Relaxed structures from a DFT study of interstitial O near the interface of amorphous HfO2 on amorphous InGaZnO4

They can include metastable forms and reference structures, such as a clean host or a free molecule. Learned potentials proposed many of the starting structures, and made any amorphous part.

A periodic cell (Ga20Hf40In20O161Zn20, charge +1, net moment 1 μB), relaxed in r2SCAN:
261
Lattice="11 0 0 0 11 0 0 0 26.3517" pbc="T T T"
O 7.894 0.997 0.042
O 6.082 8.349 0.082
In 1.735 9.278 0.267
O 4.398 5.682 0.448
O 5.195 0.053 0.469
Ga 0.865 4.324 0.745
O 3.462 8.243 0.688
In 9.51 2.146 0.913
O 10.35 5.563 0.88
Zn 5.248 1.997 1.021
O 0.214 7.937 1.13
O 7.614 9.754 1.528
Zn 6.99 7.483 1.603
O 7.186 5.404 1.696
In 4.851 9.556 1.845
In 1.888 1.03 1.933
In 9.695 9.566 1.866
O 0.753 10.28 1.854
O 0.789 2.847 2.023
O 1.843 5.375 1.987
Zn 7.275 0.575 2.067
O 3.672 2.136 2.206
In 3.65 6.581 2.237
O 6.665 2.413 2.34
Ga 8.995 5.497 2.256
O 8.803 7.45 2.286
Ga 0.665 6.773 2.498
O 9.275 0.811 2.625
O 9.235 3.643 2.663
O 5.378 7.738 2.783
O 3.207 10.432 2.844
Zn 2.942 3.748 2.915
Zn 6.192 4.191 2.925
O 1.996 7.83 3.145
O 5.85 10.861 3.398
O 4.499 4.871 3.46
O 10.46 5.929 3.646
Ga 1.611 9.614 3.594
Zn 4.229 0.921 3.732
In 0.111 3.85 3.814
Zn 8.14 2.453 3.869
O 10.35 9.297 3.927
O 1.23 0.627 4.094
O 7.68 6.015 4.522
In 9.14 7.619 4.519
In 10.196 0.391 4.591
O 2 4.025 4.601
In 5.811 7.227 4.767
Ga 6.848 10.411 4.85
O 3.697 6.848 4.943
O 6.747 3.317 4.999
O 7.317 8.687 4.982
O 8.168 0.73 5.21
O 10.202 2.641 5.207
O 3.731 1.748 5.387
O 2.072 9.454 5.449
In 3.662 4.835 5.551
Ga 7.27 4.839 5.88
In 2.02 0.65 6.099
Zn 5.408 2.205 6.067
Ga 3.02 8.034 6.129
O 5.974 0.136 6.316
O 5.651 5.638 6.316
O 9.941 7.547 6.467
O 10.969 10.764 6.481
O 4.775 8.517 6.701
Zn 0.415 8.822 6.771
Ga 10.632 3.082 6.951
Ga 7.72 1.03 7.081
O 0.079 4.796 7.418
O 8.34 4.934 7.38
O 1.844 7.452 7.401
Ga 4.885 10.189 7.471
O 0.999 1.953 7.615
O 3.292 4.498 7.569
Ga 9.771 6.131 7.577
O 6.45 2.31 7.684
Zn 5.576 7.006 7.715
O 3.149 10.764 7.718
O 9.177 2.209 7.76
O 8.449 10.626 8.028
Zn 1.751 5.627 8.068
In 10.393 0.413 8.406
O 7.198 7.32 8.687
O 0.622 9.582 8.825
In 7.784 3.518 8.909
O 5.753 10.477 9.038
Zn 2.01 2.321 9.183
Ga 4.202 4.581 9.247
O 4.487 6.5 9.215
O 10.256 6.715 9.313
In 7.543 9.25 9.252
Ga 2.395 10.061 9.281
Zn 5.457 1.421 9.473
O 3.92 2.732 9.608
O 6.084 4.54 10.004
Ga 10.897 8.378 10.041
O 2.401 5.429 10.078
O 3.642 8.979 10.079
O 2.149 0.534 10.302
O 7.137 2.021 10.258
O 10.101 0.968 10.354
In 6.294 6.661 10.544
Ga 3.14 7.185 10.506
O 9.019 4.022 10.572
O 9.272 9.073 10.565
Ga 9.615 5.75 10.764
O 1.303 2.826 10.953
O 1.383 7.933 11.048
O 6.486 8.808 11.092
Ga 4.923 9.862 11.211
In 8.331 0.742 11.313
O 5.014 0.699 11.353
Zn 0.63 0.622 11.539
In 3.358 1.906 11.627
Ga 1.687 4.486 11.595
O 8.159 6.482 11.607
Zn 6.751 3.413 11.679
O 4.508 6.792 11.828
O 0.005 5.303 11.894
O 3.41 3.99 12.243
In 9.908 3.291 12.414
In 8.554 8.492 12.499
O 0.241 9.965 12.536
O 7.916 2.245 12.848
Ga 4.413 5.335 12.892
Ga 1.047 8.368 12.933
O 4.313 9.469 12.938
O 7.968 10.543 12.915
O 10.694 1.528 13.094
O 6.151 4.594 13.138
O 2.539 1.072 13.344
O 2.034 6.768 13.429
O 10.376 7.536 13.36
O 1.008 3.923 13.636
Zn 7.723 5.834 13.642
Zn 5.614 8.427 13.76
O 9.3 4.681 13.924
O 7.271 7.661 13.888
Zn 10.175 10.724 13.897
Hf 0.246 5.806 14.109
Zn 3.257 10.441 14.192
Hf 7.267 1 14.48
Hf 1.261 2.108 14.498
O 4.301 5.631 14.734
O 1.867 8.943 14.727
O 5.479 2.216 14.792
Hf 5.606 4.175 15.305
Hf 3.035 7.286 15.266
O 8.779 10.821 15.278
O 0.491 0.307 15.498
O 4.782 8.339 15.567
O 8.111 2.308 15.746
O 10.625 2.669 15.661
O 6.002 10.879 15.697
O 1.703 5.825 15.781
O 2.592 2.634 15.922
O 7.253 5.115 15.866
O 10.215 5.957 15.902
Hf 9.258 4.141 16.003
O 3.201 10.904 16.096
Hf 9.736 1.066 16.507
Hf 4.492 1.39 16.492
Hf 1.302 9.816 16.698
O 7.646 7.954 16.884
Hf 6.095 9.239 16.91
O 4.872 3.603 17.024
O 10.838 8.24 17.096
O 2.415 7.965 17.159
Hf 0.634 6.386 17.409
O 0.153 4.224 17.483
Hf 2.027 3.43 17.695
O 5.478 7.123 17.695
O 10.408 10.594 17.782
O 8.689 4.5 17.876
Hf 7.319 5.955 17.912
O 5.806 1.287 18.044
Hf 9.116 8.763 18.105
O 9.341 1.906 18.311
O 7.685 10.219 18.304
O 3.431 2.072 18.361
O 4.387 6.791 18.359
O 2.147 10.319 18.421
O 2.21 5.258 18.629
O 5.059 9.676 18.6
O 1.001 2.205 18.921
O 6.186 4.889 19.047
Hf 5.3 3.092 19.106
Hf 3.322 8.598 19.11
Hf 10.103 3.655 19.224
O 8.342 7.144 19.181
O 10.653 5.994 19.284
Hf 9.781 0.399 19.681
Hf 6.304 0.162 19.772
Hf 2.539 0.849 19.796
O 1.531 7.821 19.758
O 9.997 9.17 19.929
O 6.869 2.334 20.194
O 4.568 1.207 20.442
O 8.732 4.605 20.425
Hf 1.4 5.811 20.424
O 0.565 0.214 20.705
O 4.15 7.551 20.731
O 2.962 9.937 20.696
O 8.137 0.027 20.792
O 9.749 2.162 20.787
O 4.334 3.884 20.751
O 0.465 4.083 20.841
Hf 9.285 6.474 20.931
Hf 0.711 9.152 21.16
O 2.319 2.064 21.464
O 6.002 9.854 21.484
Hf 7.593 3.492 21.684
Hf 4.56 5.71 21.773
O 0.104 7.008 21.775
O 8.003 7.742 21.839
Hf 0.41 2.258 21.93
O 6.513 5.225 22.082
O 2.479 5.88 22.099
Hf 4.178 2.304 22.339
Hf 4.17 9.198 22.312
Hf 7.934 9.691 22.363
O 10.118 9.527 22.58
O 2.07 8.656 22.65
O 8.905 5.478 22.826
O 4.04 0.204 22.867
O 6.191 2.437 22.89
O 5.089 7.343 23.133
O 4.142 4.269 23.243
O 8.737 2.834 23.254
O 0.625 0.793 23.485
Hf 7.245 6.663 23.532
Hf 1.491 6.953 23.536
O 0.423 3.38 23.59
O 8.52 0.066 23.972
O 7.282 8.702 24.076
O 3.298 2.104 24.33
Hf 9.685 4.36 24.38
Hf 10.395 10.406 24.415
O 3.978 9.232 24.526
O 6.127 0.273 24.563
Hf 7.331 1.945 24.567
O 0.047 5.992 24.618
O 2.933 6.324 24.744
Hf 4.131 0.217 24.9
O 5.891 5.761 24.856
O 0.595 8.593 24.917
Hf 1.216 2.025 25.046
Hf 4.005 4.296 25.23
O 8.474 6.298 25.218
Hf 4.591 7.371 25.35
O 8.236 3.55 25.628
O 5.571 3.033 25.755
Hf 7.263 9.98 25.779
O 10.789 0.767 25.941
Hf 10.117 7.239 25.902
O 9.286 9.223 25.91
O 10.743 3.295 25.965
O 2.259 3.661 26.046
O 2.382 0.356 26.127
Zn 6.849 4.787 26.257

A periodic cell (Ga20Hf40In20O161Zn20, charge +1, net moment 1 μB), relaxed in r2SCAN:
261
Lattice="11 0 0 0 11 0 0 0 26.3517" pbc="T T T"
O 7.869 1.007 0.035
O 6.056 8.36 0.082
In 1.715 9.284 0.257
O 4.375 5.69 0.447
O 5.171 0.062 0.465
Ga 0.845 4.326 0.739
O 3.44 8.248 0.687
In 9.493 2.154 0.905
O 10.34 5.572 0.892
Zn 5.234 2.005 1.014
O 0.202 7.944 1.121
O 7.603 9.759 1.522
Zn 6.981 7.499 1.601
O 7.174 5.416 1.698
In 4.836 9.559 1.838
In 1.875 1.034 1.928
In 9.684 9.573 1.865
O 0.74 10.285 1.85
O 0.763 2.845 2.011
O 1.831 5.371 1.983
Zn 7.261 0.579 2.061
O 3.658 2.142 2.2
In 3.637 6.587 2.243
O 6.652 2.417 2.328
Ga 8.979 5.507 2.27
O 8.796 7.461 2.285
Ga 0.651 6.772 2.485
O 9.262 0.821 2.623
O 9.222 3.651 2.665
O 5.368 7.744 2.781
O 3.197 10.436 2.839
Zn 2.934 3.754 2.909
Zn 6.186 4.193 2.919
O 1.981 7.828 3.141
O 5.843 10.864 3.394
O 4.492 4.87 3.454
O 10.454 5.936 3.648
Ga 1.604 9.615 3.591
Zn 4.222 0.926 3.724
In 0.105 3.854 3.808
Zn 8.134 2.447 3.857
O 10.348 9.306 3.925
O 1.232 0.627 4.093
O 7.687 6.019 4.511
In 9.145 7.626 4.523
In 10.201 0.398 4.593
O 1.995 4.026 4.597
In 5.812 7.23 4.761
Ga 6.85 10.415 4.84
O 3.696 6.844 4.935
O 6.749 3.321 4.986
O 7.32 8.69 4.975
O 8.175 0.73 5.207
O 10.216 2.639 5.209
O 3.736 1.75 5.384
O 2.078 9.45 5.446
In 3.664 4.83 5.545
Ga 7.279 4.84 5.868
In 2.031 0.645 6.098
Zn 5.418 2.2 6.062
Ga 3.026 8.03 6.125
O 5.983 0.136 6.309
O 5.66 5.639 6.306
O 9.951 7.551 6.469
O 10.981 10.763 6.484
O 4.786 8.51 6.689
Zn 0.429 8.821 6.776
Ga 10.653 3.077 6.95
Ga 7.737 1.024 7.081
O 0.093 4.793 7.419
O 8.355 4.936 7.365
O 1.856 7.445 7.402
Ga 4.902 10.18 7.462
O 1.019 1.949 7.621
O 3.305 4.486 7.563
Ga 9.788 6.129 7.575
O 6.471 2.31 7.67
Zn 5.593 7.003 7.709
O 3.166 10.756 7.715
O 9.199 2.205 7.762
O 8.473 10.629 8.035
Zn 1.768 5.619 8.07
In 10.419 0.411 8.413
O 7.215 7.32 8.684
O 0.652 9.576 8.834
In 7.803 3.518 8.892
O 5.78 10.468 9.02
Zn 2.033 2.311 9.192
Ga 4.221 4.571 9.239
O 4.499 6.492 9.201
O 10.277 6.71 9.314
In 7.567 9.248 9.252
Ga 2.426 10.059 9.286
Zn 5.477 1.402 9.469
O 3.946 2.72 9.604
O 6.108 4.543 9.983
Ga 10.931 8.367 10.049
O 2.418 5.414 10.077
O 3.667 8.974 10.09
O 7.157 2.017 10.241
O 2.183 0.528 10.312
O 10.139 0.96 10.365
In 6.317 6.66 10.539
Ga 3.159 7.175 10.493
O 9.022 4.021 10.577
O 9.308 9.073 10.569
Ga 9.637 5.745 10.766
O 1.323 2.809 10.964
O 1.409 7.912 11.064
O 6.521 8.809 11.096
Ga 4.944 9.838 11.241
In 8.351 0.739 11.29
O 5.049 0.675 11.352
Zn 0.664 0.624 11.554
In 3.4 1.89 11.633
Zn 6.805 3.437 11.649
Ga 1.711 4.469 11.603
O 8.184 6.482 11.609
O 4.529 6.791 11.803
O 0.024 5.29 11.898
O 3.45 3.975 12.219
In 9.934 3.295 12.423
In 8.579 8.488 12.494
O 0.33 9.971 12.58
O 7.959 2.257 12.818
Ga 4.449 5.328 12.853
O 8.039 10.555 12.914
Ga 1.097 8.35 12.963
O 4.35 9.452 12.97
O 10.725 1.536 13.124
O 6.197 4.61 13.104
O 2.59 1.068 13.363
O 10.413 7.534 13.364
O 2.068 6.761 13.482
O 1.063 3.926 13.627
Zn 7.771 5.838 13.664
Zn 5.656 8.442 13.831
O 7.311 7.67 13.897
Zn 10.201 10.717 13.895
O 9.347 4.672 13.954
Hf 0.274 5.799 14.126
Zn 3.282 10.417 14.223
Hf 7.33 1.042 14.455
Hf 1.299 2.112 14.494
O 5.528 2.235 14.74
O 4.326 5.614 14.683
O 1.92 8.905 14.802
Hf 5.655 4.186 15.264
O 8.822 10.856 15.283
Hf 3.096 7.218 15.351
O 0.539 0.315 15.516
O 4.8 8.389 15.627
O 8.188 2.351 15.707
O 10.733 2.722 15.742
O 6.048 10.934 15.661
O 7.285 5.153 15.818
O 1.71 5.775 15.833
O 2.652 2.658 15.91
O 10.229 5.995 15.907
Hf 9.272 4.192 16.07
O 3.257 10.917 16.118
Hf 9.79 1.097 16.511
Hf 4.509 1.445 16.456
Hf 1.301 9.794 16.699
O 7.474 7.973 16.924
Hf 6.06 9.388 16.934
O 5.014 3.568 17.002
O 4.868 6.364 17.145
O 10.82 8.254 17.11
O 2.432 7.904 17.225
Hf 0.626 6.411 17.439
Hf 1.907 3.404 17.648
O 0.04 4.281 17.554
O 10.384 10.597 17.783
O 8.552 4.577 17.903
Hf 7.1 5.989 17.889
O 5.76 1.252 18.041
O 5.06 7.235 18.135
Hf 9.054 8.731 18.101
O 9.283 1.929 18.294
O 7.682 10.237 18.31
O 3.4 2.166 18.369
O 2.155 10.291 18.408
O 2.188 5.215 18.629
O 5.045 9.729 18.656
O 0.946 2.113 18.829
Hf 5.25 3.086 19.108
O 6.062 4.928 19.136
O 8.245 7.122 19.148
Hf 3.355 8.549 19.103
Hf 9.98 3.681 19.248
O 10.609 6.04 19.305
Hf 9.742 0.395 19.649
O 1.525 7.803 19.747
Hf 6.266 0.172 19.799
Hf 2.514 0.838 19.751
O 9.944 9.115 19.914
O 6.835 2.336 20.178
O 4.532 1.209 20.433
Hf 1.364 5.793 20.421
O 8.676 4.629 20.47
O 0.529 0.186 20.67
O 4.138 7.471 20.654
O 2.957 9.909 20.67
O 8.112 0.023 20.793
O 9.71 2.15 20.77
O 4.296 3.855 20.781
O 0.43 4.051 20.789
Hf 9.234 6.52 20.91
Hf 0.686 9.128 21.131
O 2.273 2.041 21.428
O 5.965 9.864 21.496
Hf 7.512 3.493 21.688
Hf 4.532 5.696 21.758
O 0.075 7.01 21.771
O 7.94 7.761 21.826
Hf 0.371 2.238 21.909
O 6.476 5.223 22.115
O 2.445 5.874 22.094
Hf 4.122 2.307 22.336
Hf 4.132 9.212 22.315
Hf 7.904 9.704 22.366
O 2.042 8.654 22.631
O 10.085 9.524 22.566
O 8.887 5.535 22.839
O 3.999 0.197 22.863
O 6.136 2.419 22.882
O 5.042 7.355 23.114
O 8.673 2.858 23.243
O 4.102 4.268 23.252
O 0.596 0.79 23.469
Hf 7.218 6.676 23.533
Hf 1.46 6.955 23.53
O 0.375 3.374 23.562
O 8.495 0.07 23.971
O 7.255 8.706 24.08
O 3.251 2.095 24.315
Hf 9.652 4.37 24.363
Hf 10.37 10.403 24.401
O 3.937 9.241 24.528
O 6.099 0.272 24.558
Hf 7.283 1.96 24.574
O 0.02 5.992 24.619
O 2.903 6.334 24.743
Hf 4.102 0.225 24.901
O 5.86 5.777 24.853
O 0.573 8.594 24.906
Hf 1.182 2.03 25.031
Hf 3.984 4.308 25.234
O 8.439 6.303 25.241
Hf 4.559 7.382 25.347
O 8.21 3.56 25.624
O 5.545 3.024 25.733
Hf 7.245 9.987 25.775
O 10.761 0.773 25.925
Hf 10.094 7.241 25.904
O 9.267 9.226 25.903
O 10.718 3.309 25.951
O 2.235 3.663 26.034
O 2.355 0.363 26.124
Zn 6.857 4.834 26.245

A periodic cell (Ga20Hf40In20O161Zn20, charge -1, net moment 1 μB), relaxed in r2SCAN:
261
Lattice="11 0 0 0 11 0 0 0 26.3517" pbc="T T T"
O 7.87 1.072 0.062
O 6.047 8.417 0.117
In 1.721 9.334 0.235
O 5.187 0.104 0.473
O 4.382 5.725 0.452
Ga 0.869 4.363 0.717
O 3.432 8.285 0.684
In 9.53 2.179 0.884
O 10.381 5.629 0.905
Zn 5.234 2.045 0.988
O 0.197 7.993 1.124
O 7.623 9.799 1.542
Zn 6.973 7.51 1.59
O 7.181 5.439 1.685
In 4.843 9.581 1.822
In 1.882 1.063 1.898
In 9.691 9.585 1.857
O 0.742 10.318 1.856
O 0.761 2.868 1.992
O 1.839 5.387 1.993
Zn 7.261 0.62 2.058
O 3.658 2.172 2.195
Ga 8.99 5.532 2.242
In 3.634 6.62 2.213
O 8.777 7.474 2.312
O 6.615 2.442 2.36
Ga 0.641 6.79 2.467
O 9.224 3.684 2.645
O 9.252 0.888 2.652
O 5.36 7.764 2.793
O 3.202 10.465 2.833
Zn 2.942 3.792 2.893
Zn 6.18 4.231 2.889
O 1.973 7.845 3.137
O 5.843 10.879 3.399
O 4.502 4.893 3.471
Ga 1.616 9.637 3.575
Zn 4.229 0.959 3.71
O 10.457 5.953 3.651
Zn 8.139 2.466 3.838
In 0.1 3.867 3.794
O 10.32 9.318 3.926
O 1.225 0.64 4.099
O 7.665 6.005 4.529
In 9.121 7.626 4.52
In 10.191 0.401 4.595
O 1.991 4.014 4.589
In 5.79 7.202 4.762
Ga 6.835 10.399 4.841
O 3.673 6.833 4.949
O 6.773 3.284 5.029
O 7.29 8.672 4.995
O 8.167 0.695 5.23
O 10.196 2.654 5.198
O 3.739 1.752 5.392
O 2.07 9.453 5.435
In 3.648 4.817 5.556
Ga 7.268 4.824 5.886
In 2.022 0.64 6.091
Zn 5.429 2.179 6.066
Ga 2.998 8.024 6.124
O 5.964 0.103 6.325
O 5.642 5.616 6.319
O 9.917 7.535 6.473
O 10.962 10.754 6.495
O 4.758 8.478 6.717
Zn 0.391 8.812 6.775
Ga 10.631 3.071 6.945
Ga 7.731 0.99 7.087
O 0.08 4.785 7.417
O 8.347 4.901 7.382
O 1.821 7.442 7.392
Ga 4.875 10.153 7.474
O 1.001 1.94 7.602
O 3.285 4.505 7.578
Ga 9.765 6.114 7.584
O 6.463 2.264 7.698
Zn 5.558 6.969 7.735
O 3.138 10.734 7.708
O 9.191 2.175 7.761
Zn 1.745 5.623 8.1
O 8.451 10.596 8.056
In 10.395 0.396 8.435
O 7.205 7.267 8.681
O 0.596 9.539 8.832
In 7.796 3.478 8.922
O 5.746 10.429 9.043
Zn 2.019 2.277 9.168
Ga 4.196 4.535 9.269
O 4.515 6.446 9.261
O 10.275 6.686 9.318
In 7.554 9.193 9.256
Ga 2.376 9.999 9.257
Zn 5.485 1.401 9.449
O 3.927 2.676 9.554
O 6.098 4.474 9.995
O 3.643 8.907 9.998
O 2.407 5.397 10.094
Ga 10.904 8.342 10.08
O 2.141 0.466 10.287
O 7.173 1.958 10.266
O 10.101 0.92 10.396
O 9.068 3.963 10.54
In 6.327 6.588 10.562
Ga 3.16 7.139 10.551
O 9.269 9.03 10.586
Ga 9.654 5.69 10.765
O 1.339 2.767 10.935
O 1.403 7.902 11.075
O 6.469 8.762 11.068
Ga 4.915 9.844 11.11
O 5.037 0.677 11.314
In 8.321 0.652 11.354
Zn 0.648 0.566 11.571
In 3.36 1.839 11.601
Ga 1.716 4.414 11.633
O 8.194 6.423 11.593
Zn 6.723 3.304 11.701
O 0.032 5.232 11.879
O 4.54 6.732 11.885
O 3.5 3.925 12.13
In 9.89 3.208 12.402
In 8.594 8.44 12.542
O 0.237 9.9 12.552
O 4.228 9.417 12.789
O 7.911 2.153 12.873
Ga 4.449 5.228 12.925
Ga 1.054 8.294 12.974
O 8.018 10.478 12.98
O 10.751 1.507 13.135
O 6.175 4.507 13.116
O 2.561 0.992 13.319
O 10.389 7.448 13.34
O 2.043 6.657 13.445
Zn 5.516 8.26 13.505
O 1.171 3.882 13.569
Zn 7.79 5.774 13.65
O 7.213 7.607 13.802
O 9.421 4.577 13.914
Zn 10.241 10.702 13.941
Hf 0.236 5.693 14.113
Zn 3.214 10.297 14.133
Hf 1.359 2.104 14.506
Hf 7.34 0.949 14.592
O 1.823 8.816 14.729
O 4.294 5.481 14.763
O 5.565 2.209 15.02
Hf 2.989 7.107 15.297
O 4.713 8.184 15.329
O 8.891 10.847 15.341
Hf 5.748 4.185 15.372
O 0.595 0.302 15.505
O 7.421 5.166 15.53
O 8.267 2.323 15.731
O 6.036 10.784 15.711
O 10.849 2.765 15.768
O 1.653 5.647 15.839
O 2.803 2.572 15.852
O 10.194 5.997 15.862
O 3.265 10.676 16.041
Hf 9.213 4.232 16.148
Hf 9.887 1.138 16.528
Hf 4.494 1.163 16.509
Hf 1.278 9.746 16.728
Hf 5.839 8.989 16.798
O 7.53 8.027 16.935
O 10.763 8.272 17.134
O 2.378 7.871 17.151
O 5.879 4.167 17.327
Hf 0.551 6.407 17.435
Hf 1.99 3.468 17.57
O 10.985 4.318 17.581
O 10.476 10.646 17.817
O 3.747 4.494 17.885
O 8.44 4.707 17.929
O 5.1 7.394 17.928
O 5.852 1.452 18.012
O 3.459 1.989 18.195
Hf 6.766 6.077 18.187
Hf 9.026 8.768 18.16
O 9.37 2.02 18.275
O 2.188 10.279 18.376
O 5.058 9.931 18.5
O 7.943 10.434 18.534
O 1.966 5.352 18.655
O 1.099 2.244 18.905
Hf 3.509 8.514 19.021
Hf 5.128 3.221 19.078
O 8.097 7.221 19.241
Hf 9.931 3.811 19.263
O 10.538 6.156 19.317
Hf 9.649 0.451 19.636
Hf 6.287 0.3 19.723
Hf 2.531 0.857 19.706
O 5.846 5.296 19.723
O 1.619 7.862 19.749
O 9.955 9.026 19.983
O 6.794 2.508 20.139
O 4.537 1.289 20.386
O 8.647 4.767 20.513
Hf 1.321 5.878 20.459
O 0.487 0.219 20.622
O 2.996 9.943 20.631
O 9.676 2.24 20.739
O 4.24 7.6 20.66
O 4.136 3.836 20.784
O 0.385 4.131 20.829
O 8.084 0.2 20.916
Hf 9.222 6.674 20.921
Hf 0.757 9.185 21.074
O 5.971 9.931 21.444
O 2.271 1.993 21.456
Hf 4.666 5.714 21.573
Hf 7.532 3.532 21.674
Hf 0.373 2.283 21.848
O 0.111 7.088 21.791
O 7.891 7.845 21.871
O 2.54 5.982 22.037
Hf 4.172 9.236 22.25
Hf 4.123 2.348 22.315
O 6.514 5.211 22.27
Hf 7.872 9.797 22.381
O 2.061 8.732 22.631
O 10.052 9.586 22.583
O 4.027 0.233 22.851
O 6.163 2.43 22.873
O 8.944 5.666 22.872
O 5.083 7.399 23.099
O 8.712 2.911 23.226
O 4.147 4.304 23.213
O 0.58 0.841 23.457
O 0.4 3.412 23.536
Hf 1.521 7.01 23.486
Hf 7.227 6.736 23.557
O 8.496 0.149 24.013
O 7.241 8.787 24.12
O 3.26 2.137 24.314
Hf 9.688 4.424 24.32
Hf 10.379 10.448 24.374
Hf 7.316 2.005 24.548
O 3.95 9.276 24.527
O 6.109 0.327 24.572
O 0.076 6.042 24.611
O 2.934 6.366 24.737
Hf 4.115 0.256 24.867
O 5.873 5.843 24.885
O 0.591 8.651 24.897
Hf 1.193 2.086 24.995
Hf 4 4.362 25.177
O 8.457 6.379 25.279
Hf 4.574 7.432 25.319
O 8.235 3.616 25.589
O 5.566 3.089 25.735
Hf 7.255 10.044 25.79
O 10.788 0.833 25.934
O 10.734 3.37 25.932
Hf 10.13 7.289 25.872
O 9.286 9.278 25.914
O 2.255 3.709 26.015
O 2.373 0.394 26.12
Zn 6.854 4.839 26.232
